Relaxed structures: R-3m CuCrO2(01-12) on F-43m ZnSe(110)

2 cells of CuCrO2(01-12) on 3 of ZnSe(110), with [2-1-10] along [001]; the film is strained by +0.0% and −3.8% in the plane and +1.8% along its normal. The learned potential PET-MAD placed the film on the substrate, for up to three pairs of terminations. DFT then relaxed up to 6 Å on each side of the interface, with the rest of the substrate held and the rest of the film rigid, and the same atoms of each slab alone.

The interface (32 Cr, 32 Cu, 64 O, 30 Se and 30 Zn atoms), relaxed in r2SCAN+rVV10:
188
Lattice="0 5.6447 0 -11.9743 0 0 0 0 51.84" pbc="T T F"
Se -7.986 4.357 6.552
Se -3.995 4.357 6.552
Se -0.003 4.357 6.552
Zn -9.983 3.236 7.184
Zn -5.992 3.236 7.184
Zn -2 3.236 7.184
Zn -7.982 5.633 8.621
Zn -3.991 5.633 8.621
Zn 0.001 5.633 8.621
Se -9.979 1.408 8.722
Se -5.988 1.408 8.722
Se -1.996 1.408 8.722
Zn -9.977 2.833 10.72
Zn -5.986 2.833 10.72
Zn -1.994 2.833 10.72
Se -7.982 4.252 10.677
Se -3.991 4.252 10.677
Se 0 4.252 10.677
Zn -7.983 0 12.69
Zn -3.991 0 12.69
Zn 0 0 12.69
Se -9.979 1.411 12.69
Se -5.987 1.411 12.69
Se -1.996 1.411 12.69
Zn -9.979 2.822 14.686
Zn -5.987 2.822 14.686
Zn -1.996 2.822 14.686
Se -7.983 4.234 14.686
Se -3.991 4.234 14.686
Se 0 4.234 14.686
Zn -7.983 0 16.681
Zn -3.991 0 16.681
Zn 0 0 16.681
Se -9.979 1.411 16.681
Se -5.987 1.411 16.681
Se -1.996 1.411 16.681
Zn -9.979 2.822 18.677
Zn -5.987 2.822 18.677
Zn -1.996 2.822 18.677
Se -7.983 4.234 18.677
Se -3.991 4.234 18.677
Se 0 4.234 18.677
Zn -11.938 0.094 20.566
Se -2.036 1.367 20.597
Se -9.9 1.416 20.669
Zn -4.056 5.618 20.708
Se -5.988 1.468 20.767
Zn -7.917 5.594 20.755
Se -11.965 4.138 22.393
Zn -2.048 2.824 22.526
Zn -9.883 2.909 22.622
Se -3.979 4.264 22.765
Zn -5.942 2.778 22.902
Se -7.913 4.284 22.883
Zn -0.082 0.271 23.867
Zn -3.681 0.192 24.626
Se -10.164 1.472 24.551
Se -1.797 1.644 24.575
Zn -8.12 0.197 24.866
Se -5.881 1.36 24.922
O -3.262 5.572 26.647
O -9.065 5.581 26.745
O -3.222 2.81 26.867
O -9.096 2.852 26.889
Cr -10.303 1.416 27.203
Cr -4.44 1.401 27.279
Cr -10.293 4.211 27.343
Cu -1.473 5.61 27.269
Cu -1.452 2.796 27.351
Cr -4.345 4.183 27.398
Cu -7.413 2.828 27.483
Cu -7.417 5.57 27.513
O -11.634 5.638 27.736
O -11.614 2.804 27.763
O -5.647 2.803 27.907
O -5.643 5.607 27.893
O -9.912 1.417 29.155
O -3.911 1.403 29.186
O -9.914 4.269 29.215
O -3.907 4.253 29.261
Cr -11.168 0.035 29.719
Cu -8.161 1.422 29.737
Cu -2.158 1.424 29.71
Cr -11.159 2.829 29.718
Cu -2.14 4.248 29.733
Cr -5.16 0.016 29.788
Cr -5.15 2.817 29.788
Cu -8.147 4.244 29.754
O -6.417 1.422 30.33
O -0.427 1.436 30.306
O -6.401 4.237 30.333
O -0.408 4.251 30.305
O -10.647 0.05 31.651
O -4.655 0.05 31.696
O -10.645 2.866 31.655
O -4.654 2.866 31.698
Cu -8.901 0.045 32.231
Cu -2.914 0.045 32.231
Cr -11.896 1.456 32.233
Cr -5.909 1.456 32.233
Cu -8.901 2.868 32.231
Cu -2.914 2.868 32.231
Cr -11.896 4.279 32.233
Cr -5.909 4.279 32.233
O -7.134 0.091 32.772
O -1.147 0.091 32.772
O -7.134 2.914 32.772
O -1.147 2.914 32.772
O -11.41 1.445 34.191
O -5.423 1.445 34.191
O -11.41 4.267 34.191
O -5.423 4.267 34.191
Cr -6.649 0.082 34.728
Cr -0.661 0.082 34.728
Cu -9.641 1.493 34.726
Cu -3.654 1.493 34.726
Cr -6.649 2.904 34.728
Cr -0.661 2.904 34.728
Cu -9.641 4.316 34.726
Cu -3.654 4.316 34.726
O -7.874 1.539 35.267
O -1.887 1.539 35.267
O -7.874 4.362 35.267
O -1.887 4.362 35.267
O -6.163 0.071 36.687
O -0.175 0.071 36.687
O -6.163 2.893 36.687
O -0.175 2.893 36.687
Cu -10.381 0.119 37.222
Cu -4.394 0.119 37.222
Cr -7.388 1.53 37.224
Cr -1.401 1.53 37.224
Cu -10.381 2.941 37.222
Cu -4.394 2.941 37.222
Cr -7.388 4.352 37.224
Cr -1.401 4.352 37.224
O -8.614 0.165 37.762
O -2.627 0.165 37.762
O -8.614 2.987 37.762
O -2.627 2.987 37.762
O -6.903 1.518 39.182
O -0.915 1.518 39.182
O -6.903 4.341 39.182
O -0.915 4.341 39.182
Cr -8.128 0.155 39.719
Cr -2.141 0.155 39.719
Cu -11.121 1.567 39.717
Cu -5.134 1.567 39.717
Cr -8.128 2.978 39.719
Cr -2.141 2.978 39.719
Cu -11.121 4.389 39.717
Cu -5.134 4.389 39.717
O -9.354 1.613 40.258
O -3.367 1.613 40.258
O -9.354 4.435 40.258
O -3.367 4.435 40.258
O -7.638 0.176 41.672
O -1.65 0.177 41.672
O -7.638 2.999 41.672
O -1.651 2.999 41.672
Cu -11.856 0.181 42.169
Cu -5.87 0.183 42.171
Cr -8.842 1.589 42.223
Cr -2.855 1.589 42.224
Cu -11.857 3.005 42.171
Cu -5.869 3.004 42.169
Cr -8.842 4.411 42.224
Cr -2.855 4.412 42.223
O -10.087 0.18 42.685
O -4.101 0.18 42.687
O -10.088 3.002 42.687
O -4.1 3.002 42.685
O -8.443 1.591 44.241
O -2.456 1.591 44.241
O -8.443 4.413 44.241
O -2.456 4.414 44.241
Cr -9.799 0.179 44.618
Cr -3.812 0.179 44.619
Cu -6.619 1.591 44.649
Cu -0.633 1.595 44.649
Cr -9.799 3.001 44.619
Cr -3.812 3.001 44.618
Cu -6.62 4.417 44.649
Cu -0.632 4.414 44.649
O -10.845 1.59 45.237
O -4.857 1.59 45.235
O -10.844 4.412 45.235
O -4.858 4.412 45.237

The strained slab of R-3m CuCrO2(01-12) alone (32 Cr, 32 Cu and 64 O atoms), relaxed in r2SCAN+rVV10:
128
Lattice="0 5.6447 0 -11.9743 0 0 0 0 32" pbc="T T F"
O -9.095 2.807 6.792
O -3.107 2.807 6.792
O -9.095 5.629 6.792
O -3.107 5.629 6.792
Cr -10.218 1.394 7.366
Cr -4.231 1.394 7.366
Cu -7.371 2.811 7.381
Cu -1.384 2.811 7.381
Cr -10.218 4.217 7.366
Cr -4.231 4.217 7.366
Cu -7.371 5.633 7.381
Cu -1.384 5.633 7.381
O -11.565 2.807 7.811
O -5.577 2.807 7.811
O -11.565 5.629 7.811
O -5.577 5.629 7.811
O -9.875 1.421 9.255
O -3.888 1.421 9.255
O -9.875 4.243 9.255
O -3.888 4.243 9.255
Cr -11.135 0.008 9.765
Cr -5.147 0.008 9.765
Cu -8.115 1.419 9.768
Cu -2.128 1.419 9.768
Cr -11.135 2.83 9.765
Cr -5.147 2.83 9.765
Cu -8.115 4.242 9.768
Cu -2.128 4.242 9.768
O -6.379 1.417 10.34
O -0.392 1.417 10.34
O -6.379 4.24 10.34
O -0.392 4.24 10.34
O -10.617 0.015 11.69
O -4.63 0.015 11.69
O -10.617 2.837 11.69
O -4.63 2.837 11.69
Cu -8.871 0.011 12.254
Cu -2.884 0.011 12.254
Cr -11.865 1.422 12.256
Cr -5.878 1.422 12.256
Cu -8.871 2.833 12.254
Cu -2.884 2.833 12.254
Cr -11.865 4.244 12.256
Cr -5.878 4.244 12.256
O -7.104 0.057 12.795
O -1.117 0.057 12.795
O -7.104 2.879 12.795
O -1.117 2.879 12.795
O -11.379 1.41 14.214
O -5.392 1.41 14.214
O -11.379 4.233 14.214
O -5.392 4.233 14.214
Cu -9.611 1.458 14.749
Cu -3.623 1.458 14.749
Cu -9.611 4.281 14.749
Cu -3.623 4.281 14.749
Cr -6.618 0.047 14.751
Cr -0.631 0.047 14.751
Cr -6.618 2.869 14.751
Cr -0.631 2.869 14.751
O -7.844 1.504 15.29
O -1.856 1.504 15.29
O -7.844 4.327 15.29
O -1.856 4.327 15.29
O -6.132 0.036 16.71
O -0.145 0.036 16.71
O -6.132 2.858 16.71
O -0.145 2.858 16.71
Cu -10.351 0.084 17.245
Cu -4.363 0.084 17.245
Cr -7.358 1.495 17.247
Cr -1.371 1.495 17.247
Cu -10.351 2.906 17.245
Cu -4.363 2.906 17.245
Cr -7.358 4.317 17.247
Cr -1.371 4.317 17.247
O -8.583 0.13 17.785
O -2.596 0.13 17.785
O -8.583 2.952 17.785
O -2.596 2.952 17.785
O -6.872 1.484 19.205
O -0.885 1.484 19.205
O -6.872 4.306 19.205
O -0.885 4.306 19.205
Cr -8.098 0.12 19.742
Cr -2.111 0.12 19.742
Cu -11.09 1.532 19.74
Cu -5.103 1.532 19.74
Cr -8.098 2.943 19.742
Cr -2.111 2.943 19.742
Cu -11.09 4.354 19.74
Cu -5.103 4.354 19.74
O -9.323 1.578 20.281
O -3.336 1.578 20.281
O -9.323 4.4 20.281
O -3.336 4.4 20.281
O -7.608 0.142 21.695
O -1.62 0.142 21.695
O -7.607 2.965 21.695
O -1.621 2.964 21.695
Cu -11.826 0.147 22.192
Cu -5.84 0.148 22.194
Cr -8.812 1.555 22.246
Cr -2.824 1.554 22.247
Cu -11.827 2.97 22.194
Cu -5.839 2.969 22.192
Cr -8.811 4.376 22.247
Cr -2.825 4.377 22.246
O -10.057 0.145 22.708
O -4.07 0.145 22.709
O -10.057 2.968 22.709
O -4.07 2.967 22.708
O -8.412 1.556 24.264
O -2.426 1.556 24.264
O -8.413 4.378 24.264
O -2.425 4.379 24.264
Cr -9.769 0.144 24.641
Cr -3.781 0.144 24.642
Cr -9.768 2.966 24.642
Cr -3.782 2.967 24.641
Cu -6.589 1.556 24.672
Cu -0.602 1.56 24.672
Cu -6.589 4.382 24.672
Cu -0.602 4.379 24.672
O -10.815 1.555 25.26
O -4.827 1.555 25.258
O -10.814 4.378 25.258
O -4.827 4.377 25.26
